Relaxed structures from a DFT study of the aqueous cleavage of the Si-Si bond of Si(OSiH3)(SiH3)(OH)-SiH3 (a cluster model of silicon with oxygen) by HF2⁻; 3 further explicit waters

They can include metastable forms and fragments. Learned potentials proposed many of the starting structures.

The reactants' complex (2 F, 17 H, 5 O and 4 Si atoms, charge -1, singlet), relaxed in B3LYP-D4 in a continuum of water:
28
pbc="F F F"
O -0.918 -1.08 0.859
Si -1.471 0.113 -0.139
Si -3.084 1.294 1.106
O -0.207 1.118 -0.551
Si 0.506 2.537 -0.076
Si -2.261 -0.779 -2.168
F 3.896 -0.326 -0.149
F 2.997 -1.63 1.515
O 1.041 -2.58 -0.11
O 1.822 -0.567 -1.918
O 1.05 -0.185 2.765
H -0.225 -1.713 0.494
H -3.435 2.566 0.421
H -2.583 1.606 2.47
H -4.314 0.467 1.228
H -0.235 3.091 1.083
H 1.913 2.265 0.294
H 0.459 3.492 -1.207
H -1.18 -1.522 -2.868
H -3.393 -1.71 -1.918
H -2.739 0.313 -3.058
H 3.492 -0.937 0.645
H 1.749 -2.364 0.542
H 1.28 -2.016 -0.881
H 2.61 -0.4 -1.356
H 1.156 0.066 -1.594
H 1.792 -0.685 2.359
H 0.283 -0.434 2.213

The products' complex (2 F, 17 H, 5 O and 4 Si atoms, charge -1, singlet), relaxed in B3LYP-D4 in a continuum of water:
28
pbc="F F F"
O -0.996 -2.295 -0.615
Si 0.18 -1.324 0.114
Si 1.623 -2.15 1.772
O 0.304 0.246 -0.491
Si 0.98 0.825 -1.886
Si 2.338 1.956 1.701
F 1.364 -1.881 -1.077
F -0.987 -0.815 1.262
O -3.486 -1.268 -1.09
O -3.087 1.446 -1.672
O -1.45 2.145 0.521
H -0.664 -2.783 -1.384
H 3.028 -1.698 1.571
H 1.246 -1.792 3.169
H 1.653 -3.642 1.709
H 0.453 0.117 -3.077
H 2.458 0.734 -1.864
H 0.594 2.254 -1.97
H 1.327 1.182 2.458
H 1.669 2.92 0.797
H 3.198 2.7 2.657
H -2.558 1.746 -0.902
H -2.597 -1.669 -0.927
H -3.853 -1.767 -1.835
H -3.235 0.489 -1.5
H 3.183 1.035 0.906
H -1.869 1.863 1.348
H -0.816 1.424 0.305

An intermediate (2 F, 17 H, 5 O and 4 Si atoms, charge -1, singlet), relaxed in B3LYP-D4 in a continuum of water:
28
pbc="F F F"
O -0.156 0.564 -0.788
Si 0.33 -0.966 -0.258
Si -1.374 -2.583 -0.184
O 1.073 -1.415 -1.77
Si 0.718 -1.067 -3.326
Si 2.287 -1.183 1.025
F -0.421 -0.512 1.515
F -2.029 2.941 2.317
O -2.588 1.559 0.023
O 0.075 1.858 2.427
O 1.357 2.64 0.16
H -0.998 0.909 -0.402
H -1.173 -3.535 0.947
H -1.485 -3.416 -1.419
H -2.71 -1.951 0.025
H -0.746 -1.124 -3.59
H 1.386 -2.067 -4.2
H 1.201 0.283 -3.723
H 2.581 0.048 1.812
H 3.518 -1.489 0.238
H 2.139 -2.289 2.017
H -0.109 0.918 2.133
H -3.142 0.799 0.258
H -2.493 2.069 0.857
H 0.629 2.229 1.689
H -1.068 2.469 2.387
H 2.299 2.414 0.133
H 0.899 1.896 -0.305

An intermediate (2 F, 17 H, 5 O and 4 Si atoms, charge -1, singlet), relaxed in B3LYP-D4 in a continuum of water:
28
pbc="F F F"
O -0.641 -0.645 1.393
Si -1.942 -0.664 0.416
Si -1.8 -2.145 -1.395
O -2.351 0.859 0.03
Si -2.07 2.292 -0.737
Si 1.265 0.564 -1.934
F -3.194 -1.157 1.337
F 3.467 -0.901 1.617
O 0.5 1.663 2.327
O 1.336 -2.322 1.142
O 2.679 1.196 0.868
H 0.021 0.839 2.068
H -2.268 -1.489 -2.64
H -2.674 -3.319 -1.124
H -0.408 -2.627 -1.563
H -2.328 2.145 -2.187
H -0.679 2.74 -0.508
H -3.013 3.282 -0.166
H -0.203 0.183 -1.782
H 1.074 1.61 -3.027
H 1.672 -0.598 -2.832
H 0.641 1.587 3.283
H 1.39 -2.615 0.219
H 2.181 -1.819 1.308
H 1.898 1.431 1.454
H 0.118 -1.307 1.281
H 2.257 1.015 -0.084
H 3.072 0.2 1.234
